Relaxed crystal structures

MnCl3 (C2/c), relaxed in r2SCAN+U+rVV10:
{"group": "I2/a", "cell": {"a": 8.715, "b": 5.908, "c": 6.726, "beta": 94.09}, "sites": [["Mn", "4a", 0, 0, 0], ["Cl", "4e", 0.25, 0.8356, 0], ["Cl", "8f", 0.0778, 0.1857, 0.3357]]}

Rb2MnCl5 (P4/nmm), relaxed in r2SCAN+U+rVV10:
{"group": "P4/nmm", "origin": 2, "cell": {"a": 7.014, "c": 9.498}, "sites": [["Rb", "2a", 0.75, 0.25, 0], ["Rb", "2b", 0.75, 0.25, 0.5], ["Mn", "2c", 0.25, 0.25, 0.2596], ["Cl", "2c", 0.25, 0.25, 0.5092], ["Cl", "8j", 0.4795, 0.4795, 0.2256]]}
